Relaxed structures: R-3 SbI3(0001) on R-3m Bi2Se3(0001)

1 cell of SbI3(0001) on 3 of Bi2Se3(0001), with [11-20] along [10-10]; the film is strained by −3.3% and −3.3% in the plane and +2.4% along its normal. The learned potential PET-MAD placed the film on the substrate, for up to three pairs of terminations. DFT then relaxed up to 6 Å on each side of the interface, with the rest of the substrate held and the rest of the film rigid, and the same atoms of each slab alone.

The interface (18 Bi, 18 I, 6 Sb and 27 Se atoms), relaxed in r2SCAN+rVV10:
69
Lattice="0 7.1838 0 -6.2213 -3.5919 0 0 0 60.48" pbc="T T F"
Se -6.213 -3.585 6.731
Se -4.139 0.007 6.731
Se -2.066 3.599 6.731
Bi -4.141 -2.388 8.27
Bi -6.215 1.204 8.27
Bi -2.067 1.204 8.27
Se -6.216 -1.194 10.206
Se -2.069 -1.194 10.206
Se -4.143 2.398 10.206
Bi -4.148 0 12.125
Bi 0 0 12.125
Bi -2.074 3.592 12.125
Se -4.148 -2.395 13.684
Se -2.074 1.197 13.684
Se 0 4.789 13.684
Se -2.074 -1.197 16.43
Se -4.148 2.395 16.43
Se 0 2.395 16.43
Bi -4.148 0 17.989
Bi 0 0 17.989
Bi -2.074 3.592 17.989
Se -4.148 -2.395 19.925
Se -2.074 1.197 19.925
Se 0 4.789 19.925
Bi -2.074 -1.197 21.86
Bi -4.148 2.395 21.86
Bi 0 2.395 21.86
Se -4.148 0 23.419
Se 0 0 23.419
Se -2.074 3.592 23.419
Se -4.148 -2.395 26.166
Se -2.074 1.197 26.166
Se 0 4.789 26.166
Bi -2.074 -1.197 27.724
Bi -4.148 2.395 27.724
Bi 0 2.395 27.724
Se -4.157 -0.008 29.638
Se -6.217 3.583 29.639
Se -2.076 3.598 29.638
Bi -2.083 1.19 31.559
Bi -4.157 4.779 31.572
Bi -0.01 4.78 31.575
Se -2.08 -1.189 33.107
Se -4.138 2.382 33.111
Se -0.015 2.38 33.111
I -4.119 0.032 36.163
I -0.047 0.016 36.163
I -2.075 3.552 36.163
Sb -4.153 -2.391 37.97
Sb -0.011 4.791 37.957
I -2.093 -1.166 39.779
I -4.128 2.391 39.783
I -0.028 2.373 39.783
I -4.143 -0.008 43.125
I -0.002 0.013 43.135
I -2.092 3.589 43.131
Sb -2.08 1.198 44.926
Sb 0 4.785 44.986
I -6.213 -1.198 46.779
I -4.159 2.407 46.782
I -2.085 5.971 46.773
I -4.182 0.004 50.13
I -6.216 3.565 50.13
I -2.054 3.615 50.132
Sb -4.15 -2.394 51.929
Sb -2.074 1.197 51.951
I -4.174 2.372 53.745
I -0.013 2.427 53.747
I -2.049 5.979 53.749

The strained slab of R-3 SbI3(0001) alone (18 I and 6 Sb atoms), relaxed in r2SCAN+rVV10:
24
Lattice="0 7.1838 0 -6.2213 -3.5919 0 0 0 30.72" pbc="T T F"
I -4.123 0.018 6.566
I -0.03 0.006 6.562
I -2.068 3.556 6.567
Sb -4.147 4.785 8.377
Sb 0 4.787 8.366
I -2.085 -1.171 10.181
I -4.123 2.386 10.184
I -0.021 2.371 10.18
I -4.143 -0.008 13.533
I -0.002 0.013 13.543
I -2.092 3.589 13.539
Sb -2.08 1.198 15.334
Sb 0 4.785 15.394
I -6.213 -1.198 17.187
I -4.159 2.407 17.19
I -2.085 5.971 17.181
I -4.182 0.004 20.539
I -6.216 3.565 20.539
I -2.054 3.615 20.541
Sb -4.15 -2.394 22.338
Sb -2.074 1.197 22.359
I -4.174 2.372 24.153
I -0.013 2.427 24.155
I -2.049 5.979 24.158
